Relaxed structures: Sr3Mg2Au3Sn

Films of Sr3Mg2Au3Sn were cut with (010) or (110) faces. Each has the bulk's composition, and bare surfaces. Indices refer to the conventional cell of the ordered crystal (Amm2). On the hexagonal axes of the simpler crystal in which Mg and Sn aren't told apart, (010) is of the type {10-10} and (110) is of the type {10-12}. The in-plane lattice was held at the bulk's, and all atoms relaxed.

Sr3Mg2Au3Sn (Amm2), relaxed in PBEsol:
{"group": "Amm2", "cell": {"a": 4.327, "b": 13.49, "c": 7.868}, "sites": [["Au", "2a", 0, 0, 0.5858], ["Au", "4e", 0.5, 0.1731, 0.0602], ["Mg", "4e", 0.5, 0.1202, 0.6879], ["Sn", "2b", 0.5, 0, 0.3347], ["Sr", "2a", 0, 0, 0.9943], ["Sr", "4d", 0, 0.2007, 0.3583]]}

The (010) surface of Sr3Mg2Au3Sn (Amm2), 13.5 Å film, relaxed in r2SCAN:
18
Lattice="8.0067 0 0 0 4.3272 0 0 0 25.1773" pbc="T T F"
Sr 1.32 0 6.432
Au 3.61 2.164 7.088
Mg 6.344 2.164 7.507
Au 7.234 0 9.039
Sn 1.195 2.164 9.065
Sr 4.028 0 9.26
Mg 6.519 2.164 10.756
Au 3.598 2.164 11.669
Sr 1.158 0 11.825
Sr 5.162 0 13.352
Au 7.601 2.164 13.508
Mg 2.516 2.164 14.421
Sr 0.025 0 15.917
Au 3.231 0 16.138
Sn 5.199 2.164 16.112
Mg 2.341 2.164 17.67
Au 7.614 2.164 18.09
Sr 5.323 0 18.745

The (010) surface of Sr3Mg2Au3Sn (Amm2), 13.5 Å film, relaxed in PBEsol:
18
Lattice="7.8667 0 0 0 4.3284 0 0 0 25.1773" pbc="T T F"
Sr 1.297 0 6.511
Au 3.486 2.164 7.209
Mg 6.218 2.164 7.563
Au 7.169 0 9.087
Sn 1.228 2.164 9.146
Sr 3.986 0 9.309
Mg 6.398 2.164 10.806
Au 3.497 2.164 11.632
Sr 1.116 0 11.862
Sr 5.049 0 13.315
Au 7.43 2.164 13.546
Mg 2.465 2.164 14.372
Sr 0.052 0 15.869
Sn 5.161 2.164 16.031
Au 3.236 0 16.09
Mg 2.285 2.164 17.615
Au 7.42 2.164 17.968
Sr 5.231 0 18.666

The (110) surface of Sr3Mg2Au3Sn (Amm2), 8.2 Å film, relaxed in r2SCAN:
36
Lattice="8.0067 0 0 0 14.3954 0 0 0 20.8421" pbc="T T F"
Sr 0.733 3.532 6.605
Au 7.892 11.906 6.818
Mg 2.532 12.464 7.1
Sn 5.416 13.474 7.107
Sr 4.183 6.427 7.292
Mg 3.471 1.093 7.629
Au 7.276 6.248 7.623
Au 6.708 1.495 8.011
Sr 0.968 9.122 8.131
Au 3.432 3.597 8.548
Mg 6.223 4.084 8.847
Sr 5.241 10.517 8.763
Sn 1.498 5.782 9.191
Sr 0.029 13.21 9.441
Au 3.389 13.178 9.577
Mg 6.426 7.371 9.995
Au 3.564 8.186 9.981
Sr 1.034 2.448 10.222
Sr 5.037 1.392 10.62
Mg 2.423 10.864 10.847
Au 7.567 10.05 10.861
Au 7.392 5.057 11.265
Sr 4.032 5.026 11.401
Sn 5.502 12.454 11.651
Mg 2.22 14.151 11.995
Sr 1.238 7.718 12.079
Au 7.435 0.243 12.294
Sr 4.971 9.114 12.711
Au 2.704 2.345 12.831
Mg 7.475 2.747 13.213
Au 3.273 11.987 13.219
Sr 0.179 11.808 13.55
Sn 1.413 4.762 13.735
Mg 6.536 5.771 13.742
Au 3.889 6.33 14.024
Sr 4.736 0.308 14.237

The (110) surface of Sr3Mg2Au3Sn (Amm2), 8.2 Å film, relaxed in PBEsol:
36
Lattice="7.8667 0 0 0 14.1659 0 0 0 20.8421" pbc="T T F"
Sr 0.736 3.515 6.644
Au 7.687 11.685 6.824
Mg 2.464 12.243 7.041
Sn 5.335 13.269 7.105
Sr 4.108 6.339 7.298
Au 7.187 6.208 7.64
Mg 3.367 1.086 7.666
Au 6.603 1.479 8.011
Sr 0.944 8.991 8.143
Au 3.362 3.586 8.588
Sr 5.135 10.301 8.704
Mg 6.139 4.054 8.89
Sn 1.484 5.726 9.278
Sr 0.056 13.004 9.404
Au 3.397 12.95 9.528
Mg 6.314 7.272 10.03
Au 3.461 7.998 9.983
Sr 1.015 2.398 10.235
Sr 4.948 1.381 10.607
Mg 2.38 10.673 10.812
Au 7.394 9.946 10.859
Au 7.33 4.995 11.314
Sr 3.99 4.94 11.438
Sn 5.417 12.219 11.564
Mg 2.205 13.891 11.952
Sr 1.201 7.644 12.138
Au 7.296 0.193 12.254
Sr 4.877 8.954 12.699
Au 2.669 2.299 12.831
Mg 7.3 2.693 13.176
Au 3.253 11.737 13.202
Sr 0.175 11.605 13.544
Sn 1.402 4.676 13.737
Mg 6.397 5.702 13.801
Au 3.754 6.259 14.018
Sr 4.669 0.264 14.198
